Relaxed structures: P6/mmm CoSn(10-10) on Fm-3m MgO(100)

4 cells of CoSn(10-10) on 10 of MgO(100), with [0001] along [001]; the film is strained by +0.2% and +0.0% in the plane and +0.1% along its normal. The learned potential PET-MAD placed the film on the substrate, for up to three pairs of terminations. DFT then relaxed up to 6 Å on each side of the interface, with the rest of the substrate held and the rest of the film rigid, and the same atoms of each slab alone.

The interface (36 Co, 90 Mg, 90 O and 36 Sn atoms), relaxed in r2SCAN+rVV10:
252
Lattice="2.9591 2.9591 0 -14.7953 14.7953 0 0 0 44.8" pbc="T T F"
O 1.477 1.479 6.638
O -1.482 4.438 6.638
O 1.477 4.438 6.638
O -4.441 7.397 6.638
O -1.482 7.397 6.638
O -7.4 10.356 6.638
O -4.441 10.357 6.638
O -10.359 13.316 6.638
O -7.4 13.316 6.638
O -10.359 16.275 6.638
Mg -0.003 2.959 6.654
Mg 2.956 2.959 6.654
Mg -2.962 5.918 6.654
Mg -0.003 5.918 6.654
Mg -5.921 8.877 6.654
Mg -2.962 8.877 6.654
Mg -8.88 11.836 6.654
Mg -5.921 11.836 6.654
Mg -11.839 14.795 6.654
Mg -8.88 14.795 6.654
Mg 1.477 1.479 8.742
Mg -1.482 4.439 8.742
Mg 1.477 4.439 8.742
Mg -4.441 7.397 8.742
Mg -1.482 7.397 8.742
Mg -7.4 10.357 8.742
Mg -4.441 10.357 8.742
Mg -10.359 13.316 8.742
Mg -7.4 13.316 8.742
Mg -10.359 16.275 8.742
O -0.003 2.958 8.761
O 2.956 2.958 8.761
O -2.962 5.918 8.761
O -0.003 5.918 8.761
O -5.921 8.877 8.761
O -2.962 8.877 8.761
O -8.88 11.836 8.761
O -5.921 11.836 8.761
O -11.839 14.795 8.761
O -8.88 14.795 8.761
Mg -0.002 2.959 10.837
Mg 2.957 2.959 10.837
Mg -2.961 5.918 10.837
Mg -0.002 5.918 10.837
Mg -5.92 8.877 10.837
Mg -2.961 8.877 10.837
Mg -8.879 11.836 10.837
Mg -5.92 11.836 10.837
Mg -11.838 14.795 10.837
Mg -8.879 14.795 10.837
O 1.478 1.479 10.854
O -1.481 4.438 10.854
O 1.478 4.438 10.854
O -4.44 7.397 10.854
O -1.481 7.397 10.854
O -7.4 10.356 10.854
O -4.44 10.356 10.854
O -10.358 13.315 10.854
O -7.399 13.315 10.854
O -10.358 16.274 10.854
O 0 0 12.937
Mg -1.479 1.479 12.937
Mg 1.48 1.48 12.937
O -2.959 2.959 12.937
O 0 2.959 12.937
Mg -4.439 4.439 12.937
Mg -1.48 4.439 12.937
O -5.918 5.918 12.937
O -2.959 5.918 12.937
Mg -7.398 7.398 12.937
Mg -4.439 7.398 12.937
O -8.877 8.877 12.937
O -5.918 8.877 12.937
Mg -10.357 10.357 12.937
Mg -7.398 10.357 12.937
O -11.836 11.836 12.937
O -8.877 11.836 12.937
Mg -13.316 13.316 12.937
Mg -10.357 13.316 12.937
O -11.836 14.795 12.937
Mg 0 0 15.029
O -1.479 1.479 15.029
O 1.48 1.48 15.029
Mg -2.959 2.959 15.029
Mg 0 2.959 15.029
O -4.439 4.439 15.029
O -1.48 4.439 15.029
Mg -5.918 5.918 15.029
Mg -2.959 5.918 15.029
O -7.398 7.398 15.029
O -4.439 7.398 15.029
Mg -8.877 8.877 15.029
Mg -5.918 8.877 15.029
O -10.357 10.357 15.029
O -7.398 10.357 15.029
Mg -11.836 11.836 15.029
Mg -8.877 11.836 15.029
O -13.316 13.316 15.029
O -10.357 13.316 15.029
Mg -11.836 14.795 15.029
O 0 0 17.122
Mg -1.48 1.48 17.122
Mg 1.48 1.48 17.122
O -2.959 2.959 17.122
O 0 2.959 17.122
Mg -4.439 4.439 17.122
Mg -1.48 4.439 17.122
O -5.918 5.918 17.122
O -2.959 5.918 17.122
Mg -7.398 7.398 17.122
Mg -4.439 7.398 17.122
O -8.877 8.877 17.122
O -5.918 8.877 17.122
Mg -10.357 10.357 17.122
Mg -7.398 10.357 17.122
O -11.836 11.836 17.122
O -8.877 11.836 17.122
Mg -13.316 13.316 17.122
Mg -10.357 13.316 17.122
O -11.836 14.795 17.122
O -1.466 1.466 19.231
Mg -2.955 2.955 19.214
Mg 0.002 2.957 19.23
O -4.434 4.433 19.191
O -1.468 4.428 19.209
Mg -5.918 5.918 19.192
Mg -2.957 5.916 19.195
O -7.403 7.403 19.192
O -4.439 7.398 19.184
Mg -8.881 8.881 19.215
Mg -5.921 8.88 19.196
O -10.37 10.37 19.233
O -7.409 10.368 19.21
Mg -11.839 11.84 19.25
Mg -8.879 11.838 19.231
Mg -14.792 14.792 19.25
O -13.315 13.316 19.265
O -10.366 13.326 19.257
Mg -11.836 14.796 19.251
O -13.305 16.265 19.256
Mg -4.438 7.397 21.248
O -2.964 2.964 21.291
O 0.009 2.951 21.34
Mg -4.442 4.442 21.275
Mg -1.491 4.45 21.299
O -5.918 5.918 21.25
O -2.961 5.92 21.256
Mg -7.394 7.393 21.277
O -8.872 8.872 21.294
O -5.916 8.875 21.257
Mg -7.385 10.344 21.302
O -8.885 11.845 21.343
O 0.001 0 21.413
Mg -1.488 1.489 21.354
Mg 1.469 1.492 21.358
Mg -10.347 10.348 21.356
O -11.837 11.838 21.415
Mg -13.316 13.317 21.422
Mg -10.345 13.305 21.358
O -11.836 14.796 21.424
Mg -5.917 5.917 23.343
Mg -2.995 5.953 23.332
O -4.438 7.396 23.31
Mg -5.88 8.839 23.334
O -1.527 1.529 23.4
Mg -3.004 3.005 23.415
Mg -0.063 3.023 23.438
O -1.537 4.496 23.402
O -1.502 7.42 23.354
Mg -8.83 8.831 23.42
O -10.308 10.309 23.403
O -7.338 10.297 23.41
O -4.415 10.333 23.354
Mg -8.815 11.775 23.441
O -13.316 13.318 23.488
Mg -11.836 14.797 23.504
Mg -0.048 0.05 23.617
Mg -11.788 11.79 23.618
O 1.414 1.546 23.737
O -10.293 13.254 23.738
Co 1.19 1.778 25.825
Co -10.073 13.04 25.825
Co -2.566 5.541 26.183
Sn -4.442 7.416 26.202
Co -6.32 9.294 26.174
Sn -0.718 3.69 26.284
Sn -8.167 11.139 26.287
Sn -11.838 14.809 26.352
Sn -0.354 0.365 27.24
Sn -11.49 11.5 27.241
Sn -4.047 4.062 27.504
Sn -7.794 7.809 27.496
Co 0.264 2.708 28.369
Co -1.665 4.638 28.446
Co -3.487 6.46 28.405
Co -5.397 8.371 28.403
Co -7.217 10.19 28.445
Co -9.147 12.119 28.372
Co -10.862 13.833 28.408
Co -12.816 15.788 28.408
Sn -2.166 2.179 29.071
Sn -5.922 5.937 29.081
Sn -9.674 9.688 29.072
Sn -13.319 13.331 29.065
Co -0.716 3.689 30.597
Sn -2.589 5.562 30.646
Co -4.442 7.415 30.608
Sn -6.294 9.267 30.646
Co -8.165 11.138 30.597
Co -11.839 14.811 30.59
Sn 1.112 1.86 30.659
Sn -9.995 12.968 30.66
Sn -2.221 2.235 32.114
Sn -5.92 5.934 32.114
Sn -9.619 9.632 32.114
Sn -13.318 13.331 32.114
Co 0.184 2.792 32.873
Co -1.666 4.641 32.87
Co -3.515 6.491 32.873
Co -5.365 8.34 32.87
Co -7.214 10.189 32.873
Co -9.064 12.039 32.87
Co -10.913 13.888 32.873
Co -12.763 15.738 32.87
Sn -0.371 0.385 33.662
Sn -4.07 4.084 33.662
Sn -7.769 7.783 33.662
Sn -11.468 11.482 33.662
Sn -0.744 3.718 35.075
Sn -4.443 7.417 35.075
Sn -8.142 11.116 35.075
Sn -11.841 14.815 35.075
Co 1.105 1.868 35.161
Co -2.594 5.567 35.161
Co -6.293 9.266 35.161
Co -9.992 12.965 35.161
Sn -0.376 0.388 36.768
Sn -4.074 4.086 36.768
Sn -7.773 7.785 36.768
Sn -11.472 11.484 36.768
Co 0.126 2.846 37.267
Co -1.618 4.589 37.267
Co -3.573 6.545 37.267
Co -5.317 8.287 37.267
Co -7.271 10.243 37.267
Co -9.016 11.986 37.267
Co -10.97 13.942 37.267
Co -12.715 15.685 37.267
Sn -2.226 2.238 38.195
Sn -5.925 5.936 38.195
Sn -9.624 9.635 38.195
Sn -13.323 13.334 38.195

The strained slab of P6/mmm CoSn(10-10) alone (36 Co and 36 Sn atoms), relaxed in r2SCAN+rVV10:
72
Lattice="2.9591 2.9591 0 -14.7953 14.7953 0 0 0 25.6" pbc="T T F"
Co 1.109 1.869 6.778
Sn -0.741 3.716 6.802
Co -2.589 5.567 6.778
Sn -4.439 7.416 6.801
Co -6.288 9.266 6.778
Sn -8.139 11.115 6.802
Co -9.987 12.966 6.778
Sn -11.838 14.813 6.801
Sn -0.369 0.388 8.084
Sn -4.067 4.087 8.085
Sn -7.766 7.785 8.084
Sn -11.465 11.484 8.084
Co 0.208 2.771 9.014
Co -1.685 4.664 9.015
Co -3.491 6.47 9.014
Co -5.384 8.363 9.015
Co -7.19 10.168 9.014
Co -9.083 12.061 9.015
Co -10.889 13.867 9.015
Co -12.782 15.76 9.015
Sn -2.218 2.237 9.71
Sn -5.917 5.937 9.71
Sn -9.616 9.635 9.71
Sn -13.315 13.334 9.71
Co -0.738 3.716 11.235
Co -4.437 7.415 11.235
Co -8.136 11.114 11.235
Co -11.835 14.813 11.235
Sn 1.111 1.868 11.266
Sn -2.588 5.566 11.266
Sn -6.286 9.265 11.266
Sn -9.985 12.964 11.266
Sn -2.216 2.236 12.745
Sn -5.914 5.934 12.745
Sn -9.613 9.633 12.745
Sn -13.312 13.332 12.745
Co 0.189 2.792 13.505
Co -1.661 4.642 13.501
Co -3.509 6.491 13.505
Co -5.36 8.341 13.501
Co -7.208 10.19 13.505
Co -9.059 12.04 13.501
Co -10.907 13.889 13.505
Co -12.757 15.739 13.501
Sn -0.366 0.386 14.293
Sn -4.065 4.085 14.293
Sn -7.764 7.784 14.293
Sn -11.463 11.482 14.293
Sn -0.739 3.719 15.706
Sn -4.438 7.418 15.706
Sn -8.137 11.117 15.706
Sn -11.835 14.816 15.706
Co 1.11 1.869 15.792
Co -2.589 5.568 15.792
Co -6.287 9.267 15.792
Co -9.986 12.966 15.792
Sn -0.37 0.388 17.399
Sn -4.069 4.087 17.399
Sn -7.768 7.786 17.399
Sn -11.467 11.485 17.399
Co 0.132 2.846 17.898
Co -1.613 4.589 17.898
Co -3.567 6.545 17.898
Co -5.312 8.288 17.898
Co -7.266 10.244 17.898
Co -9.011 11.987 17.898
Co -10.965 13.943 17.898
Co -12.709 15.686 17.898
Sn -2.221 2.238 18.826
Sn -5.919 5.937 18.826
Sn -9.618 9.636 18.826
Sn -13.317 13.335 18.826

The interface (36 Co, 90 Mg, 90 O and 36 Sn atoms), relaxed in r2SCAN+rVV10:
252
Lattice="2.9591 2.9591 0 -14.7953 14.7953 0 0 0 44.8" pbc="T T F"
O 1.477 1.479 6.634
Mg -0.003 2.959 6.65
Mg 2.956 2.959 6.65
O -1.482 4.438 6.634
O 1.477 4.438 6.634
Mg -2.962 5.918 6.65
Mg -0.003 5.918 6.65
O -4.441 7.397 6.634
O -1.482 7.397 6.634
Mg -5.921 8.877 6.65
Mg -2.962 8.877 6.65
O -7.4 10.356 6.634
O -4.441 10.357 6.634
Mg -8.88 11.836 6.65
Mg -5.921 11.836 6.65
O -10.359 13.316 6.634
O -7.4 13.316 6.634
Mg -11.839 14.795 6.65
Mg -8.88 14.795 6.65
O -10.359 16.275 6.634
Mg 1.477 1.479 8.738
Mg -1.482 4.439 8.738
Mg 1.477 4.439 8.738
Mg -4.441 7.397 8.738
Mg -1.482 7.397 8.738
Mg -7.4 10.357 8.738
Mg -4.441 10.357 8.738
Mg -10.359 13.316 8.738
Mg -7.4 13.316 8.738
Mg -10.359 16.275 8.738
O -0.003 2.958 8.757
O 2.956 2.958 8.757
O -2.962 5.918 8.757
O -0.003 5.918 8.757
O -5.921 8.877 8.757
O -2.962 8.877 8.757
O -8.88 11.836 8.757
O -5.921 11.836 8.757
O -11.839 14.795 8.757
O -8.88 14.795 8.757
O 1.478 1.479 10.85
Mg -0.002 2.959 10.833
Mg 2.957 2.959 10.833
O -1.481 4.438 10.85
O 1.478 4.438 10.85
Mg -2.961 5.918 10.833
Mg -0.002 5.918 10.833
O -4.44 7.397 10.85
O -1.481 7.397 10.85
Mg -5.92 8.877 10.833
Mg -2.961 8.877 10.833
O -7.4 10.356 10.85
O -4.44 10.356 10.85
Mg -8.879 11.836 10.833
Mg -5.92 11.836 10.833
O -10.358 13.315 10.85
O -7.399 13.315 10.85
Mg -11.838 14.795 10.833
Mg -8.879 14.795 10.833
O -10.358 16.274 10.85
O 0 0 12.933
Mg -1.479 1.479 12.933
Mg 1.48 1.48 12.933
O -2.959 2.959 12.933
O 0 2.959 12.933
Mg -4.439 4.439 12.933
Mg -1.48 4.439 12.933
O -5.918 5.918 12.933
O -2.959 5.918 12.933
Mg -7.398 7.398 12.933
Mg -4.439 7.398 12.933
O -8.877 8.877 12.933
O -5.918 8.877 12.933
Mg -10.357 10.357 12.933
Mg -7.398 10.357 12.933
O -11.836 11.836 12.933
O -8.877 11.836 12.933
Mg -13.316 13.316 12.933
Mg -10.357 13.316 12.933
O -11.836 14.795 12.933
Mg 0 0 15.025
O -1.479 1.479 15.025
O 1.48 1.48 15.025
Mg -2.959 2.959 15.025
Mg 0 2.959 15.025
O -4.439 4.439 15.025
O -1.48 4.439 15.025
Mg -5.918 5.918 15.025
Mg -2.959 5.918 15.025
O -7.398 7.398 15.025
O -4.439 7.398 15.025
Mg -8.877 8.877 15.025
Mg -5.918 8.877 15.025
O -10.357 10.357 15.025
O -7.398 10.357 15.025
Mg -11.836 11.836 15.025
Mg -8.877 11.836 15.025
O -13.316 13.316 15.025
O -10.357 13.316 15.025
Mg -11.836 14.795 15.025
O 0 0 17.117
Mg -1.48 1.48 17.117
Mg 1.48 1.48 17.117
O -2.959 2.959 17.117
O 0 2.959 17.117
Mg -4.439 4.439 17.117
Mg -1.48 4.439 17.117
O -5.918 5.918 17.117
O -2.959 5.918 17.117
Mg -7.398 7.398 17.117
Mg -4.439 7.398 17.117
O -8.877 8.877 17.117
O -5.918 8.877 17.117
Mg -10.357 10.357 17.117
Mg -7.398 10.357 17.117
O -11.836 11.836 17.117
O -8.877 11.836 17.117
Mg -13.316 13.316 17.117
Mg -10.357 13.316 17.117
O -11.836 14.795 17.117
O -1.487 1.488 19.242
O 1.468 1.492 19.225
Mg -2.958 2.959 19.236
Mg 0 2.96 19.233
O -4.431 4.431 19.243
O -1.479 4.439 19.25
Mg -5.919 5.92 19.224
Mg -2.958 5.918 19.234
O -7.387 7.387 19.211
O -4.427 7.386 19.228
Mg -8.878 8.878 19.199
Mg -5.918 8.877 19.216
O -10.356 10.356 19.19
O -7.391 10.351 19.195
Mg -11.836 11.836 19.198
Mg -8.877 11.836 19.202
O -13.326 13.326 19.208
O -10.362 13.321 19.193
Mg -14.793 14.794 19.222
Mg -11.836 14.796 19.215
O -0.01 0.01 21.334
Mg -1.472 1.473 21.335
Mg -4.444 4.445 21.335
O -5.907 5.908 21.34
Mg -7.41 7.411 21.309
Mg -4.45 7.41 21.345
O -8.877 8.877 21.265
O -5.916 8.876 21.304
Mg -10.357 10.357 21.281
Mg -7.405 10.364 21.289
O -11.836 11.836 21.262
O -8.877 11.836 21.267
Mg -13.303 13.303 21.306
Mg -10.35 13.309 21.287
O -11.838 14.797 21.3
Mg -13.303 16.263 21.341
O -2.958 2.96 21.397
O -0.001 2.962 21.382
Mg -1.478 4.439 21.386
O -2.956 5.917 21.384
Mg -5.955 11.872 23.324
Mg -8.845 14.762 23.321
Mg -5.992 5.993 23.423
O -7.431 7.431 23.424
O -4.459 7.419 23.425
O -10.358 10.358 23.369
O -7.415 10.374 23.354
Mg -8.879 11.837 23.418
O -13.283 13.283 23.416
O -10.341 13.3 23.351
Mg -14.719 14.72 23.415
Mg -11.796 14.756 23.449
O -13.293 16.253 23.421
Mg 0.028 2.933 23.512
Mg -2.954 2.956 23.508
O -1.477 4.439 23.469
Mg -2.981 5.943 23.512
Mg -5.958 8.918 23.453
O -1.449 1.452 23.637
O -4.463 4.465 23.645
Sn -1.153 1.167 26.077
Sn -4.71 4.724 26.07
Sn -8.415 8.434 26.32
Sn -12.224 12.243 26.331
Co 1.225 1.751 26.962
Co -0.468 3.442 27.005
Co -2.43 5.404 27
Co -4.12 7.096 26.961
Co -6.095 9.072 27.087
Co -7.847 10.826 27.052
Co -9.835 12.813 27.059
Co -11.591 14.568 27.088
Sn -6.553 6.57 27.528
Sn -10.319 10.339 27.506
Sn -14.095 14.112 27.522
Sn -2.93 2.946 27.56
Co -1.447 4.423 29.099
Co -5.11 8.087 29.102
Co -8.841 11.819 29.11
Co -12.576 15.553 29.101
Sn 0.395 2.582 29.23
Sn -3.288 6.264 29.229
Sn -6.987 9.965 29.259
Sn -10.699 13.676 29.26
Sn -2.924 2.942 30.638
Sn -6.618 6.636 30.628
Sn -10.321 10.34 30.625
Sn -14.025 14.043 30.627
Co 1.329 1.649 31.417
Co -0.52 3.498 31.421
Co -2.37 5.348 31.417
Co -4.218 7.197 31.421
Co -6.069 9.047 31.417
Co -7.917 10.896 31.421
Co -9.768 12.745 31.417
Co -11.616 14.595 31.421
Sn -1.074 1.091 32.176
Sn -4.773 4.79 32.176
Sn -8.472 8.489 32.176
Sn -12.171 12.188 32.176
Co 0.402 2.575 33.674
Sn -1.45 4.423 33.663
Co -3.297 6.274 33.674
Sn -5.149 8.121 33.663
Co -6.996 9.973 33.674
Sn -8.847 11.82 33.663
Co -10.695 13.672 33.674
Sn -12.546 15.519 33.663
Sn -1.078 1.093 35.204
Sn -4.777 4.792 35.204
Sn -8.476 8.491 35.204
Sn -12.175 12.19 35.204
Co 1.347 1.629 35.911
Co -0.543 3.519 35.908
Co -2.352 5.328 35.911
Co -4.242 7.218 35.908
Co -6.051 9.027 35.911
Co -7.941 10.917 35.908
Co -9.75 12.726 35.911
Co -11.64 14.616 35.908
Sn -2.927 2.941 36.824
Sn -6.626 6.64 36.824
Sn -10.325 10.338 36.824
Sn -14.024 14.037 36.824
Sn 0.393 2.572 38.147
Co -1.452 4.426 38.118
Sn -3.306 6.271 38.147
Co -5.151 8.125 38.118
Sn -7.005 9.97 38.147
Co -8.85 11.823 38.118
Sn -10.704 13.669 38.147
Co -12.549 15.522 38.118

The strained slab of P6/mmm CoSn(10-10) alone (36 Co and 36 Sn atoms), relaxed in r2SCAN+rVV10:
72
Lattice="2.9591 2.9591 0 -14.7953 14.7953 0 0 0 25.6" pbc="T T F"
Sn -1.068 1.095 6.866
Sn -4.767 4.793 6.866
Sn -8.466 8.492 6.866
Sn -12.165 12.191 6.866
Co 1.273 1.712 7.724
Co -0.45 3.436 7.723
Co -2.426 5.411 7.724
Co -4.149 7.134 7.723
Co -6.125 9.11 7.724
Co -7.848 10.833 7.723
Co -9.824 12.809 7.724
Co -11.547 14.532 7.723
Sn -2.918 2.944 8.212
Sn -6.617 6.643 8.212
Sn -10.316 10.342 8.212
Sn -14.014 14.04 8.212
Co -1.438 4.423 9.788
Co -5.137 8.122 9.788
Co -8.835 11.821 9.788
Co -12.534 15.52 9.788
Sn 0.411 2.574 9.928
Sn -3.288 6.273 9.928
Sn -6.986 9.972 9.928
Sn -10.685 13.671 9.928
Sn -2.916 2.943 11.313
Sn -6.615 6.641 11.313
Sn -10.314 10.34 11.313
Sn -14.013 14.039 11.313
Co 1.336 1.65 12.098
Co -0.512 3.499 12.101
Co -2.363 5.348 12.098
Co -4.211 7.198 12.101
Co -6.062 9.047 12.098
Co -7.91 10.896 12.101
Co -9.76 12.746 12.098
Co -11.609 14.595 12.101
Sn -1.067 1.092 12.857
Sn -4.766 4.791 12.857
Sn -8.465 8.489 12.857
Sn -12.164 12.188 12.857
Sn -1.442 4.423 14.344
Sn -5.141 8.122 14.344
Sn -8.84 11.821 14.344
Sn -12.539 15.52 14.344
Co 0.409 2.576 14.354
Co -3.29 6.275 14.354
Co -6.989 9.974 14.354
Co -10.688 13.673 14.354
Sn -1.071 1.094 15.884
Sn -4.77 4.793 15.884
Sn -8.469 8.492 15.884
Sn -12.167 12.191 15.884
Co 1.354 1.63 16.591
Co -0.536 3.52 16.588
Co -2.345 5.329 16.591
Co -4.235 7.219 16.588
Co -6.044 9.028 16.591
Co -7.934 10.918 16.588
Co -9.743 12.726 16.591
Co -11.632 14.617 16.588
Sn -2.92 2.942 17.505
Sn -6.619 6.64 17.505
Sn -10.318 10.339 17.505
Sn -14.016 14.038 17.505
Sn 0.4 2.573 18.827
Co -1.445 4.427 18.799
Sn -3.299 6.272 18.827
Co -5.144 8.125 18.799
Sn -6.998 9.971 18.827
Co -8.843 11.824 18.799
Sn -10.697 13.669 18.827
Co -12.542 15.523 18.799
